Relaxed crystal structures

LiLaTiO4 (Ama2), relaxed in r2SCAN:
{"group": "Ama2", "cell": {"a": 8.419, "b": 8.389, "c": 5.255}, "sites": [["La", "4a", 0, 0, 0], ["Ti", "4b", 0.25, 0.2005, 0.4985], ["Li", "4b", 0.25, 0.3368, 0.0426], ["O", "8c", 0.0837, 0.224, 0.2826], ["O", "4b", 0.25, 0.3836, 0.6868], ["O", "4b", 0.25, 0.037, 0.7257]]}

NaLaTiO4 (Ama2), relaxed in r2SCAN:
{"group": "Ama2", "cell": {"a": 8.17, "b": 8.682, "c": 5.644}, "sites": [["La", "4a", 0, 0, 0], ["Ti", "4b", 0.25, 0.1972, 0.4994], ["Na", "4b", 0.25, 0.3254, 0.0186], ["O", "8c", 0.0734, 0.205, 0.3066], ["O", "4b", 0.25, 0.3859, 0.642], ["O", "4b", 0.25, 0.0544, 0.7394]]}
